Relaxed crystal structures

Er3Co2Ge4 (C2/m), relaxed in r2SCAN:
{"group": "C2/m", "cell": {"a": 10.48, "b": 4.131, "c": 7.957, "beta": 107.99}, "sites": [["Er", "2a", 0, 0, 0], ["Er", "4i", 0.3738, 0, 0.3088], ["Co", "4i", 0.3117, 0, 0.633], ["Ge", "4i", 0.0947, 0, 0.4], ["Ge", "4i", 0.291, 0, 0.9214]]}

ErMnCo (Imma), relaxed in r2SCAN:
{"group": "Imma", "cell": {"a": 5.119, "b": 5.473, "c": 7.037}, "sites": [["Er", "4e", 0, 0.25, 0.1155], ["Mn", "4b", 0, 0, 0.5], ["Co", "4d", 0.25, 0.25, 0.75]]}

ErCoSb (F-43m), relaxed in r2SCAN:
{"group": "F-43m", "cell": {"a": 6.319}, "sites": [["Er", "4a", 0, 0, 0], ["Co", "4c", 0.25, 0.25, 0.25], ["Sb", "4b", 0.5, 0.5, 0.5]]}

ErNiSb (F-43m), relaxed in r2SCAN:
{"group": "F-43m", "cell": {"a": 6.268}, "sites": [["Er", "4a", 0, 0, 0], ["Ni", "4c", 0.25, 0.25, 0.25], ["Sb", "4b", 0.5, 0.5, 0.5]]}

Er2CoB6 (P4/mbm), relaxed in r2SCAN:
{"group": "P4/mbm", "cell": {"a": 7.265, "c": 3.525}, "sites": [["Er", "4g", 0.3191, 0.8191, 0], ["Co", "2a", 0, 0, 0], ["B", "4h", 0.0879, 0.5879, 0.5], ["B", "8j", 0.1707, 0.0382, 0.5]]}

ErCoB4 (Cmmm), relaxed in r2SCAN:
{"group": "Cmmm", "cell": {"a": 7.206, "b": 9.225, "c": 3.345}, "sites": [["Er", "4i", 0, 0.3003, 0], ["Co", "4g", 0.1782, 0, 0], ["B", "4h", 0.3728, 0, 0.5], ["B", "8q", 0.2224, 0.1555, 0.5], ["B", "4j", 0, 0.091, 0.5]]}

Er4Co3B16 (Pmm2), relaxed in r2SCAN:
{"group": "Pmm2", "cell": {"a": 9.196, "b": 3.358, "c": 7.189}, "sites": [["Er", "2e", 0.2982, 0, 0], ["Er", "2e", 0.1984, 0, 0.5028], ["Co", "1a", 0, 0, 0.1691], ["Co", "1c", 0.5, 0, 0.6775], ["Co", "1c", 0.5, 0, 0.3218], ["B", "1b", 0, 0.5, 0.3753], ["B", "1b", 0, 0.5, 0.6346], ["B", "1d", 0.5, 0.5, 0.8717], ["B", "1d", 0.5, 0.5, 0.1268], ["B", "2f", 0.1531, 0.5, 0.2244], ["B", "2f", 0.1545, 0.5, 0.7777], ["B", "2f", 0.3422, 0.5, 0.7236], ["B", "2f", 0.3446, 0.5, 0.2783], ["B", "2f", 0.0892, 0.5, 0.0025], ["B", "2f", 0.4088, 0.5, 0.5018]]}

ErCoB2 (Pnma), relaxed in r2SCAN:
{"group": "Pnma", "cell": {"a": 5.701, "b": 5.171, "c": 6.031}, "sites": [["Er", "4c", 0.0036, 0.25, 0.6576], ["Co", "4c", 0.1823, 0.25, 0.179], ["B", "8d", 0.3719, 0.087, 0.4581]]}

ErCoSb (F-43m), relaxed in PBEsol:
{"group": "F-43m", "cell": {"a": 6.215}, "sites": [["Er", "4a", 0, 0, 0], ["Co", "4c", 0.25, 0.25, 0.25], ["Sb", "4b", 0.5, 0.5, 0.5]]}
